Relaxed structures from a DFT study of an O vacancy near the interface of HfO2/SiO2 on Si0.5Ge0.5(001) strained to Si

They can include metastable forms and reference structures, such as a clean host or a free molecule. Learned potentials proposed many of the starting structures, and made any amorphous part.

A periodic cell (Ge40H4Hf33O129Si82), relaxed in r2SCAN:
288
Lattice="10.8885 0 0 0 10.8885 0 1.0953 -0.3708 38.3968" pbc="T T T"
O 2.833 2.743 0.011
O 8.295 8.121 0.056
Si 9.45 9.263 0.146
Si 4.024 3.852 0.17
Si 1.957 7.045 0.249
Si 4.019 9.431 0.234
Si 1.583 1.732 0.275
Si 7.2 6.96 0.349
Si 7.473 1.8 0.434
Si 9.103 3.61 0.442
Si 0.188 8.098 1.447
Si 2.817 0.085 1.502
Ge 5.586 8.218 1.534
Si 8.464 0.036 1.578
Si 5.632 2.741 1.551
Si 3.014 5.481 1.585
Ge 0.058 2.79 1.68
Si 8.293 5.404 1.685
Si 4.236 1.375 2.918
Si 9.742 6.784 2.945
Ge 1.523 9.511 2.893
Ge 6.997 9.595 2.949
Ge 1.534 4.191 2.984
Ge 4.303 6.837 3.038
Ge 9.735 1.315 3.116
Ge 6.913 4.085 3.072
Si 2.896 2.739 4.312
Si 8.363 8.162 4.303
Si 5.565 0.018 4.352
Si 8.341 2.73 4.426
Si 0.151 5.485 4.416
Si 2.905 8.22 4.364
Ge 5.62 5.482 4.505
Ge 0.24 10.836 4.46
Ge 1.595 1.407 5.817
Ge 6.959 1.354 5.766
Ge 4.17 4.089 5.8
Si 9.703 4.094 5.801
Ge 1.55 6.844 5.766
Ge 7.048 6.873 5.843
Si 4.251 9.549 5.786
Ge 9.653 9.499 5.791
Si 2.933 0.018 7.207
Si 8.333 0.019 7.175
Ge 5.596 2.738 7.185
Si 11.038 2.731 7.2
Si 8.38 5.446 7.214
Si 2.882 5.499 7.197
Si 5.592 8.198 7.206
Ge 11.05 8.164 7.216
Ge 4.25 1.39 8.638
Si 9.673 1.358 8.573
Ge 1.542 4.115 8.579
Ge 6.975 4.107 8.611
Si 4.245 6.814 8.592
Ge 7.002 9.548 8.595
Ge 1.538 9.561 8.611
Ge 9.686 6.81 8.661
Ge 5.665 0.047 10.044
Si 10.978 -0.013 9.978
Si 8.318 2.686 9.977
Si 2.931 2.816 10.005
Si 5.572 5.453 9.998
Si 2.908 8.171 9.982
Si 8.336 8.201 10.039
Ge 11.085 5.453 10.069
Ge 1.527 1.379 11.241
Ge 9.615 4.069 11.379
Ge 6.946 6.81 11.39
Ge 4.267 9.533 11.383
Ge 7.015 1.399 11.537
Si 4.282 4.127 11.466
Ge 1.577 6.864 11.477
Si 9.656 9.544 11.458
Si 2.902 0.088 12.64
Ge 11.029 2.661 12.696
Si 8.293 5.452 12.785
Si 11.004 8.191 12.84
Si 8.305 -0.068 12.946
Si 5.61 2.778 12.915
Si 2.986 5.524 12.867
Ge 5.62 8.189 12.877
Ge 1.524 4.096 14.023
Ge 1.591 9.617 14.04
Si 4.221 1.317 14.15
Ge 9.72 1.309 14.234
Si 9.604 6.81 14.181
Ge 6.975 4.178 14.345
Ge 4.251 6.899 14.425
Ge 6.969 9.471 14.491
Si 2.619 2.518 15.356
Si 10.864 5.243 15.355
Si 0.514 0.229 15.49
Si 8.698 2.986 15.502
Si 5.016 10.446 15.527
Si 3.216 8.796 15.554
Si 6.095 6.014 15.659
Si 7.993 7.609 15.757
O 1.545 1.421 15.93
O 9.815 4.108 15.974
H 0.726 5.913 16.44
O 3.133 3.305 16.684
O 8.193 2.194 16.838
H 5.276 0.051 16.911
O 11.117 10.317 16.891
O 2.398 8.702 17.009
O 5.444 5.689 17.136
O 8.656 7.805 17.286
Si 1.181 9.404 17.852
Si 2.687 3.4 18.239
O 6.583 3.63 18.219
Si 7.92 2.724 18.343
O 1.16 3.998 18.378
Si 5.446 4.752 18.444
O 10.069 5.864 18.359
Si 9.688 7.43 18.502
O 11.064 8.287 18.458
O 9.324 3.409 18.83
O 3.932 4.28 18.839
O 2.757 1.929 18.899
Si 10.585 4.454 18.985
O 1.87 10.297 19.019
O 7.453 1.527 19.302
O 6.008 5.608 19.69
Si 2.09 0.799 19.839
O 8.967 7.694 19.965
O 0.619 1.38 20.238
O 6.726 10.072 20.314
Si 7.579 0.557 20.578
O 10.805 4.691 20.559
O 9.185 0.295 20.727
O 2.962 0.578 21.18
Si 6.443 5.181 21.187
Si 10.434 1.064 21.38
O 7.887 4.517 21.427
Si 9.226 7.979 21.548
Hf 6.054 8.798 21.644
O 5.335 4.14 21.79
O 6.437 6.653 21.893
O 10.414 8.937 21.868
O 7.136 1.203 21.983
O 3.307 5.749 21.995
Hf 9.777 4.472 22.166
O 4.202 8.223 22.211
O 10.064 2.423 22.257
O 9.365 6.579 22.418
O 7.906 8.577 22.399
O 2.892 3.138 22.495
Si 3.934 4.356 22.533
O 1.602 7.691 22.461
O 11.073 0.274 22.647
Si 3.064 7.178 22.696
O 5.44 10.27 22.902
Hf 3.182 1.027 23.099
Hf 0.73 9.223 23.425
O 11.341 4.823 23.483
O 2.62 9.951 23.6
Hf 7.63 6.64 23.692
Hf 6.621 0.845 23.867
O 4.938 1.944 23.905
O 1.628 1.804 24.055
O 3.879 4.59 24.189
O 6.515 5.005 24.158
Hf 10.473 1.529 24.287
O 8.448 1.974 24.348
O 8.906 4.866 24.296
O 3.389 7.202 24.371
O 5.923 7.615 24.395
Hf 1.884 3.818 24.508
Hf 4.478 9.191 24.454
O 11.513 7.822 24.972
Hf 10.474 6.031 25.075
O 8.784 7.462 25.134
O 10.673 10.587 25.053
O 6.257 10.146 25.221
Hf 7.544 3.602 25.348
Hf 5.08 5.917 25.32
O 3.75 0.325 25.382
O 11.039 3.064 25.585
O 1.421 5.473 25.806
O 6.615 1.667 25.875
Hf 4.577 2.19 26.041
O 2.753 3.001 26.23
O 5.624 4.003 26.265
Hf 2.196 7.314 26.338
O 3.752 8.768 26.356
O 6.744 6.262 26.655
O 3.799 6.023 26.84
O 9.834 5.991 26.949
O 8.638 9.768 26.857
Hf 6.853 -0.25 27.088
Hf 8.336 7.584 27.125
Hf 10.559 10.415 27.112
O 1.489 0.769 27.172
O 8.034 3.751 27.241
O 1.314 9.111 27.194
Hf 3.054 10.469 27.23
O 9.959 1.447 27.358
Hf 0.974 2.708 27.488
O 4.723 0.886 27.678
O 6.529 8.81 27.886
Hf 6.546 4.909 28.226
O 1.981 6.9 28.4
O 10.005 7.941 28.359
O 7.299 1.128 28.521
O 10.425 3.905 28.534
O 2.276 3.786 28.647
Hf 8.912 2.486 28.708
O 4.939 3.667 28.79
Hf 3.414 5.467 28.824
O 8.059 6.165 28.884
Hf 9.991 5.846 29.087
O 5.26 6.384 29.177
O 2.803 9.716 29.193
O 10.657 10.33 29.198
Hf 0.868 8.506 29.307
Hf 5.63 1.876 29.534
O 0.959 1.86 29.672
O 7.333 3.461 29.734
Hf 5.797 8.323 29.718
O 5.441 10.48 29.987
O 3.761 1.502 30.224
O 11.106 6.929 30.445
Hf 2.389 2.965 30.528
O 9.312 1.873 30.602
O 2.936 5.11 30.709
O 7.413 8.198 30.695
Hf 3.638 10.358 30.846
Hf 10.932 0.483 30.912
O 9.568 4.661 31.064
O 4.433 8.464 31.215
O 0.949 9.355 31.215
O 5.88 2.501 31.569
Hf 7.96 3.237 31.724
O 1.977 0.852 31.927
O 1.085 3.683 31.977
Si 10.606 4.497 32.283
Si 7.74 8.395 32.265
O 3.53 3.376 32.397
O 7.103 4.92 32.403
O 9.2 7.832 32.529
Hf 11.193 7.863 32.473
O 9.91 0.084 32.602
O 2.421 7.208 32.589
O 7.491 9.943 32.638
Si 4.86 2.597 32.844
Hf 2.542 5.179 32.787
O 7.834 1.696 32.952
O 11.262 5.807 32.951
O 3.241 9.833 33.024
O 6.528 7.582 33.08
Si 8.437 0.237 33.247
O 4.289 1.113 33.213
Si 2.776 0.47 33.316
O 4.75 5.937 33.266
Hf 4.083 7.947 33.286
O 9.785 3.574 33.377
Si 6.4 5.93 33.416
O 5.461 3.318 34.179
O 11.216 8.715 34.264
O 1.947 0.771 34.632
O 2.464 5.191 34.748
O 7.206 5.832 34.832
O 8.287 0.059 34.871
Si 10.002 3.426 35.041
O 3.443 7.607 35.144
O 11.526 2.871 35.388
O 8.801 2.506 35.575
O 9.667 4.909 35.572
O 9.279 7.46 35.574
O 3.504 2.534 35.654
Si 5.13 2.792 35.706
Si 10.777 8.132 35.697
O 6.211 1.56 35.834
Si 1.974 1.946 35.76
Si 8.513 6.048 35.788
Si 2.466 6.445 35.768
Si 7.824 1.236 35.877
O 11.846 6.973 36.054
O 10.833 9.207 36.947
O 5.461 3.785 36.96
O 1.881 1.245 37.218
O 2.885 5.875 37.234
O 7.906 5.95 37.292
O 8.152 0.777 37.38
H 5.718 9.61 37.388
H 10.673 3.655 37.504
O 3.991 7.943 38.215

A periodic cell (Ge40H4Hf33O129Si82), relaxed in HSE06:
288
Lattice="10.8885 0 0 0 10.8885 0 1.0953 -0.3708 38.3968" pbc="T T T"
O 2.839 2.733 0.029
O 8.303 8.116 0.075
Si 4.026 3.841 0.177
Si 1.96 7.046 0.249
Si 9.455 9.255 0.153
Si 4.02 9.431 0.239
Si 1.592 1.721 0.282
Si 7.47 1.794 0.447
Si 7.204 6.959 0.355
Si 9.096 3.6 0.456
Si 2.822 0.082 1.511
Si 0.192 8.091 1.451
Ge 5.587 8.214 1.535
Si 8.465 0.027 1.579
Si 5.632 2.735 1.561
Si 3.014 5.476 1.581
Ge 0.059 2.782 1.679
Si 8.293 5.4 1.691
Si 4.238 1.369 2.924
Si 9.746 6.777 2.945
Ge 1.526 9.505 2.894
Ge 6.998 9.59 2.95
Ge 1.535 4.187 2.981
Ge 4.304 6.83 3.036
Ge 9.737 1.307 3.116
Ge 6.914 4.081 3.076
Si 2.896 2.735 4.309
Si 8.366 8.155 4.299
Si 5.566 0.012 4.352
Si 8.345 2.727 4.424
Si 0.152 5.478 4.414
Si 2.908 8.215 4.362
Ge 5.621 5.479 4.507
Ge 0.244 10.829 4.46
Ge 6.962 1.349 5.762
Ge 1.597 1.404 5.815
Ge 4.169 4.084 5.798
Si 9.705 4.089 5.799
Ge 1.552 6.839 5.761
Ge 7.052 6.869 5.842
Si 4.254 9.544 5.783
Ge 9.653 9.493 5.788
Si 2.937 0.013 7.201
Si 8.337 0.016 7.17
Ge 5.598 2.733 7.179
Si 11.039 2.727 7.195
Si 8.384 5.44 7.21
Si 2.884 5.496 7.193
Si 5.593 8.195 7.202
Ge 11.052 8.158 7.21
Ge 4.252 1.387 8.634
Si 9.675 1.354 8.566
Ge 1.543 4.112 8.574
Ge 6.977 4.103 8.604
Si 4.247 6.811 8.585
Ge 7.005 9.546 8.588
Ge 1.541 9.556 8.604
Ge 9.69 6.805 8.656
Ge 5.669 0.044 10.037
Si 10.978 -0.018 9.967
Si 8.32 2.681 9.968
Si 2.934 2.815 9.998
Si 5.572 5.45 9.986
Si 2.913 8.167 9.974
Si 8.339 8.199 10.031
Ge 11.09 5.449 10.064
Ge 1.529 1.374 11.228
Ge 9.617 4.065 11.37
Ge 6.946 6.808 11.376
Ge 4.271 9.529 11.375
Si 9.659 9.541 11.447
Ge 7.018 1.397 11.531
Si 4.285 4.126 11.456
Ge 1.582 6.863 11.47
Si 2.907 0.087 12.629
Ge 11.03 2.653 12.684
Si 8.293 5.452 12.769
Si 11.004 8.189 12.827
Si 8.308 -0.076 12.934
Si 5.609 2.778 12.904
Si 2.996 5.525 12.857
Ge 5.625 8.185 12.867
Ge 1.529 4.094 14.003
Ge 1.595 9.613 14.025
Si 4.224 1.315 14.137
Ge 9.721 1.302 14.223
Si 9.602 6.809 14.162
Ge 6.975 4.182 14.326
Ge 4.258 6.899 14.419
Ge 6.975 9.464 14.477
Si 2.62 2.517 15.341
Si 10.861 5.239 15.329
Si 0.522 0.227 15.475
Si 8.695 2.986 15.482
Si 3.224 8.798 15.537
Si 5.022 10.442 15.507
Si 6.107 6.018 15.649
Si 8.002 7.61 15.746
O 1.547 1.421 15.903
O 9.811 4.107 15.94
H 0.716 5.905 16.419
O 3.122 3.303 16.672
O 8.188 2.203 16.821
H 5.284 0.043 16.891
O 11.134 10.321 16.877
O 2.414 8.709 16.994
O 5.466 5.688 17.128
O 8.671 7.81 17.27
Si 1.198 9.41 17.836
Si 2.681 3.409 18.224
O 6.574 3.617 18.212
Si 7.921 2.729 18.326
O 10.087 5.881 18.35
O 1.16 4.011 18.37
Si 5.449 4.748 18.431
O 11.078 8.298 18.439
Si 9.703 7.444 18.486
O 9.317 3.432 18.799
O 3.931 4.287 18.813
O 2.746 1.943 18.892
Si 10.585 4.465 18.97
O 1.888 10.305 19
O 7.475 1.53 19.289
O 6.01 5.596 19.682
Si 2.089 0.805 19.825
O 8.99 7.711 19.95
O 0.612 1.361 20.227
O 6.723 10.082 20.299
O 10.789 4.685 20.546
Si 7.578 0.562 20.567
O 9.18 0.295 20.733
O 2.96 0.595 21.164
Si 6.435 5.183 21.183
Si 10.432 1.062 21.375
O 7.874 4.523 21.439
Si 9.229 7.979 21.537
Hf 6.051 8.801 21.623
O 5.323 4.153 21.789
O 6.425 6.657 21.88
O 10.406 8.932 21.892
O 7.127 1.207 21.967
O 3.301 5.764 22
O 10.067 2.422 22.247
Hf 9.77 4.475 22.158
O 4.207 8.231 22.205
O 9.358 6.577 22.4
O 7.901 8.566 22.374
O 2.889 3.156 22.499
Si 3.928 4.373 22.535
O 1.611 7.712 22.46
O 11.073 0.278 22.643
Si 3.068 7.195 22.696
O 5.463 10.258 22.899
Hf 3.169 1.041 23.082
Hf 0.737 9.235 23.428
O 11.324 4.82 23.483
O 2.632 9.967 23.592
Hf 7.625 6.645 23.677
Hf 6.621 0.852 23.852
O 4.925 1.931 23.893
O 1.622 1.82 24.038
O 3.877 4.603 24.187
O 6.514 5.014 24.162
Hf 10.474 1.542 24.276
O 8.445 1.985 24.34
O 8.899 4.876 24.288
O 3.393 7.218 24.368
O 5.923 7.616 24.396
Hf 1.88 3.83 24.508
Hf 4.485 9.201 24.453
O 11.512 7.832 24.97
Hf 10.468 6.041 25.067
O 8.78 7.455 25.125
O 10.679 10.608 25.052
O 6.259 10.161 25.22
Hf 7.54 3.612 25.349
Hf 5.083 5.922 25.325
O 3.749 0.328 25.393
O 11.045 3.063 25.584
O 1.417 5.486 25.791
O 6.608 1.682 25.853
Hf 4.573 2.188 26.027
O 2.75 3.006 26.22
O 5.621 4.009 26.264
Hf 2.196 7.322 26.336
O 3.746 8.778 26.351
O 6.742 6.267 26.66
O 3.794 6.034 26.838
O 9.831 6.001 26.943
O 8.647 9.772 26.852
Hf 6.864 -0.242 27.083
Hf 8.341 7.585 27.121
Hf 10.568 10.43 27.11
O 1.495 0.774 27.18
O 8.024 3.755 27.243
O 1.317 9.12 27.197
Hf 3.057 10.473 27.237
O 9.968 1.458 27.368
Hf 0.975 2.712 27.489
O 4.727 0.902 27.672
O 6.544 8.825 27.89
Hf 6.55 4.919 28.23
O 1.98 6.905 28.393
O 10.009 7.936 28.357
O 7.296 1.142 28.509
O 10.424 3.912 28.531
O 2.279 3.787 28.646
Hf 8.911 2.496 28.708
O 4.946 3.685 28.804
Hf 3.416 5.471 28.821
O 8.064 6.173 28.879
Hf 9.996 5.856 29.08
O 5.255 6.4 29.174
O 2.808 9.719 29.2
O 10.663 10.33 29.192
Hf 0.869 8.511 29.304
Hf 5.632 1.885 29.531
O 0.961 1.868 29.683
O 7.336 3.463 29.739
Hf 5.805 8.337 29.719
O 5.441 10.486 29.975
O 3.768 1.51 30.225
O 11.106 6.935 30.441
Hf 2.394 2.972 30.528
O 9.306 1.869 30.596
O 2.931 5.108 30.703
O 7.416 8.216 30.703
Hf 3.646 10.368 30.849
Hf 10.93 0.484 30.908
O 9.58 4.646 31.084
O 4.451 8.484 31.223
O 0.937 9.356 31.211
O 5.891 2.495 31.575
Hf 7.966 3.237 31.728
O 1.983 0.845 31.926
O 1.103 3.685 31.988
Si 10.623 4.491 32.296
Si 7.753 8.405 32.268
O 3.548 3.388 32.387
O 7.113 4.917 32.419
O 9.21 7.841 32.524
Hf 11.199 7.862 32.472
O 9.918 0.093 32.602
O 2.437 7.214 32.589
O 7.506 9.947 32.651
Si 4.865 2.599 32.843
Hf 2.555 5.187 32.785
O 11.28 5.808 32.942
O 7.853 1.701 32.958
O 3.252 9.84 33.023
O 6.547 7.586 33.083
O 4.285 1.12 33.207
Si 8.451 0.243 33.253
Si 2.779 0.472 33.316
O 4.771 5.953 33.272
Hf 4.097 7.953 33.288
O 9.818 3.575 33.402
Si 6.418 5.938 33.423
O 5.456 3.31 34.185
O 11.216 8.707 34.268
O 1.952 0.776 34.63
O 2.48 5.208 34.744
O 7.222 5.842 34.838
O 8.301 0.064 34.875
Si 10.022 3.422 35.062
O 3.461 7.617 35.144
O 11.542 2.868 35.418
O 8.825 2.497 35.586
O 9.671 4.901 35.593
O 9.297 7.45 35.586
O 3.515 2.518 35.666
Si 5.138 2.781 35.71
Si 10.79 8.129 35.703
O 6.228 1.56 35.83
Si 1.987 1.934 35.772
Si 8.524 6.045 35.799
Si 2.485 6.456 35.766
Si 7.839 1.237 35.882
O 11.869 6.982 36.057
O 5.465 3.765 36.97
O 10.839 9.197 36.957
O 1.902 1.222 37.223
O 2.9 5.886 37.231
O 7.912 5.954 37.298
O 8.151 0.784 37.389
H 5.714 9.61 37.391
H 10.654 3.642 37.516
O 3.985 7.951 38.231

A periodic cell (Ge40H4Hf33O129Si82, charge -1, net moment 1 μB), relaxed in HSE06:
288
Lattice="10.8885 0 0 0 10.8885 0 1.0953 -0.3708 38.3968" pbc="T T T"
O 2.822 2.718 0.007
O 8.284 8.103 0.054
Si 4.005 3.83 0.18
Si 1.939 7.034 0.25
Si 9.434 9.245 0.154
Si 3.998 9.415 0.233
Si 1.575 1.71 0.282
Si 7.45 1.782 0.447
Si 7.185 6.95 0.355
Si 9.075 3.586 0.453
Si 0.17 8.078 1.445
Si 2.801 0.065 1.504
Ge 5.563 8.2 1.531
Si 8.44 0.014 1.575
Si 5.61 2.719 1.554
Si 2.988 5.463 1.577
Ge 10.926 2.767 1.675
Si 8.272 5.387 1.685
Si 4.216 1.353 2.917
Si 9.726 6.763 2.937
Ge 1.502 9.49 2.888
Ge 6.975 9.576 2.944
Ge 1.512 4.173 2.977
Ge 4.279 6.813 3.03
Ge 9.713 1.291 3.111
Ge 6.89 4.065 3.067
Si 5.543 -0.003 4.345
Si 2.874 2.718 4.299
Si 8.346 8.142 4.287
Si 8.318 2.709 4.416
Si 0.128 5.464 4.407
Si 2.883 8.197 4.355
Ge 5.589 5.454 4.497
Ge 0.214 10.807 4.454
Ge 6.935 1.333 5.758
Ge 1.573 1.385 5.795
Ge 4.142 4.06 5.799
Si 9.679 4.072 5.786
Ge 1.526 6.822 5.756
Ge 7.026 6.849 5.811
Si 4.23 9.526 5.771
Ge 9.624 9.475 5.79
Si 2.909 -0.003 7.181
Si 8.307 0.003 7.171
Ge 5.567 2.706 7.184
Si 11.015 2.705 7.173
Si 8.346 5.424 7.184
Si 2.855 5.476 7.188
Ge 11.024 8.138 7.209
Si 5.578 8.172 7.173
Si 9.656 1.346 8.556
Ge 4.216 1.352 8.633
Ge 1.508 4.082 8.559
Ge 6.953 4.087 8.591
Si 4.237 6.794 8.558
Ge 9.637 6.783 8.636
Ge 1.516 9.549 8.586
Ge 6.971 9.518 8.575
Si 2.909 8.161 9.931
Ge 5.617 -0.015 10.033
Si 10.953 -0.032 9.955
Si 8.305 2.679 9.958
Si 2.895 2.785 9.99
Si 5.548 5.431 9.972
Ge 11.017 5.402 10.027
Si 8.313 8.189 10.026
Ge 1.49 1.354 11.239
Ge 1.538 6.841 11.345
Si 4.254 4.098 11.43
Ge 9.568 4.059 11.41
Ge 6.914 6.794 11.364
Ge 4.232 9.478 11.411
Si 9.646 9.532 11.44
Ge 7.003 1.349 11.468
Si 2.863 0.058 12.65
Ge 10.976 2.619 12.708
Si 5.598 2.719 12.833
Si 2.892 5.505 12.754
Si 8.287 5.52 12.803
Si 11.025 8.146 12.754
Si 8.261 -0.102 12.917
Ge 5.627 8.145 12.905
Ge 1.488 4.085 13.987
Ge 1.534 9.579 14.045
Si 4.21 1.298 14.121
Ge 6.955 4.13 14.239
Si 9.608 6.916 14.173
Ge 9.678 1.253 14.256
Ge 4.108 6.864 14.329
Ge 7.017 9.389 14.506
Si 2.586 2.492 15.321
Si 10.818 5.27 15.286
Si 0.449 0.142 15.546
Si 8.664 2.994 15.46
Si 5.202 5.152 15.476
Si 3.228 8.791 15.51
Si 5.039 10.405 15.456
Si 9.084 8.694 15.726
O 1.497 1.392 15.822
O 9.761 4.137 15.902
H 0.696 5.873 16.401
O 3.061 3.24 16.699
O 8.131 2.272 16.828
H 5.237 -0.001 16.855
O 2.516 8.697 17.02
O 5.396 5.538 17.073
O 11.309 10.404 17.076
O 8.954 8.031 17.303
Si 1.365 9.406 17.929
Si 2.648 3.378 18.245
Si 7.913 2.75 18.345
O 6.522 3.573 18.365
O 1.135 3.981 18.402
O 10.141 5.934 18.384
Si 5.396 4.718 18.456
Si 9.862 7.523 18.532
O 11.291 8.287 18.599
O 9.294 3.487 18.81
O 2.763 1.933 18.944
O 3.879 4.271 18.854
Si 10.578 4.496 18.975
O 2.101 10.245 19.114
O 7.564 1.503 19.294
O 5.953 5.637 19.67
Si 2.163 0.778 19.878
O 9.081 7.752 19.982
O 0.65 1.274 20.241
O 6.743 10.091 20.319
Si 7.611 0.562 20.584
O 10.786 4.69 20.563
O 9.201 0.264 20.803
O 3.022 0.633 21.236
Si 6.42 5.205 21.157
Si 10.468 1.04 21.395
O 7.865 4.555 21.431
Si 9.252 7.99 21.568
Hf 6.06 8.806 21.62
O 5.32 4.17 21.788
O 6.414 6.666 21.88
O 7.138 1.223 21.975
O 3.302 5.781 22.02
O 10.395 8.958 21.99
O 10.093 2.416 22.249
Hf 9.764 4.471 22.154
O 4.217 8.249 22.251
O 9.374 6.579 22.424
O 7.899 8.555 22.384
O 2.888 3.177 22.538
Si 3.933 4.389 22.548
O 1.616 7.73 22.492
O 11.126 0.294 22.679
Si 3.072 7.21 22.719
O 5.493 10.26 22.915
Hf 3.184 1.059 23.14
O 11.32 4.819 23.496
Hf 0.756 9.254 23.476
O 2.656 9.976 23.634
Hf 7.627 6.641 23.67
Hf 6.634 0.864 23.856
O 4.947 1.954 23.917
O 1.63 1.841 24.083
O 3.889 4.62 24.202
O 6.516 5.016 24.176
Hf 10.486 1.561 24.285
O 8.454 2.001 24.347
O 8.899 4.879 24.3
O 3.398 7.225 24.393
O 5.934 7.616 24.414
Hf 1.889 3.85 24.521
Hf 4.507 9.201 24.457
O 11.512 7.844 25.004
Hf 10.47 6.049 25.068
O 8.776 7.455 25.129
O 10.681 10.627 25.073
O 6.268 10.172 25.234
Hf 5.092 5.932 25.339
O 3.76 0.358 25.413
Hf 7.55 3.622 25.36
O 11.045 3.083 25.604
O 1.421 5.502 25.801
O 6.624 1.69 25.872
Hf 4.588 2.205 26.051
O 2.763 3.022 26.237
O 5.635 4.022 26.286
Hf 2.205 7.334 26.348
O 3.756 8.794 26.362
O 6.746 6.278 26.679
O 3.8 6.042 26.852
O 9.832 6.008 26.947
O 8.655 9.777 26.864
Hf 6.874 -0.231 27.091
Hf 8.347 7.59 27.123
Hf 10.574 10.439 27.124
O 1.501 0.784 27.192
O 1.327 9.133 27.212
Hf 3.067 10.485 27.246
O 8.033 3.764 27.258
O 9.973 1.465 27.383
Hf 0.98 2.721 27.495
O 4.74 0.91 27.691
O 6.545 8.837 27.899
Hf 6.555 4.925 28.24
O 1.99 6.915 28.407
O 10.019 7.943 28.362
O 7.306 1.147 28.526
O 10.432 3.921 28.541
Hf 8.918 2.506 28.72
O 2.281 3.796 28.656
O 4.949 3.689 28.812
Hf 3.421 5.477 28.829
O 8.07 6.179 28.889
Hf 10 5.864 29.083
O 5.259 6.405 29.186
O 2.815 9.729 29.212
O 10.665 10.336 29.205
Hf 0.874 8.517 29.314
Hf 5.638 1.889 29.541
O 0.962 1.873 29.692
Hf 5.803 8.343 29.723
O 7.337 3.467 29.75
O 5.449 10.497 29.993
O 3.769 1.517 30.231
O 11.11 6.939 30.447
Hf 2.395 2.977 30.534
O 9.312 1.878 30.608
O 2.935 5.112 30.711
O 7.413 8.214 30.704
Hf 10.932 0.489 30.917
Hf 3.652 10.377 30.86
O 9.577 4.654 31.085
O 4.45 8.489 31.228
O 0.934 9.36 31.222
O 5.887 2.503 31.582
Hf 7.967 3.242 31.738
O 1.983 0.847 31.929
O 1.098 3.69 31.989
Si 10.617 4.494 32.298
Si 7.748 8.402 32.269
O 3.539 3.387 32.394
O 7.106 4.923 32.416
O 9.205 7.838 32.523
Hf 11.195 7.865 32.479
O 9.913 0.094 32.606
O 2.431 7.217 32.59
O 7.502 9.947 32.646
Si 4.86 2.602 32.849
Hf 2.549 5.189 32.788
O 11.274 5.81 32.947
O 7.844 1.698 32.955
O 3.249 9.841 33.03
O 6.541 7.588 33.084
O 4.283 1.118 33.204
Si 8.444 0.242 33.254
Si 2.776 0.473 33.321
O 4.764 5.954 33.269
Hf 4.09 7.954 33.294
O 9.806 3.575 33.396
Si 6.411 5.939 33.423
O 5.449 3.313 34.188
O 11.202 8.714 34.269
O 1.941 0.773 34.628
O 2.475 5.205 34.743
O 7.212 5.839 34.835
O 8.288 0.06 34.872
Si 10.009 3.419 35.062
O 3.45 7.612 35.144
O 11.531 2.865 35.406
O 8.809 2.493 35.573
O 9.659 4.899 35.585
O 9.284 7.446 35.575
O 3.501 2.516 35.653
Si 5.125 2.779 35.714
Si 10.775 8.128 35.704
O 6.213 1.555 35.821
Si 1.974 1.932 35.773
Si 8.512 6.042 35.8
Si 2.473 6.452 35.768
Si 7.824 1.232 35.881
O 11.854 6.977 36.039
O 5.45 3.762 36.97
O 10.824 9.191 36.955
O 1.885 1.215 37.215
O 2.878 5.875 37.227
O 7.895 5.946 37.291
O 8.139 0.776 37.38
H 5.69 9.593 37.381
H 10.624 3.618 37.505
O 3.966 7.934 38.214
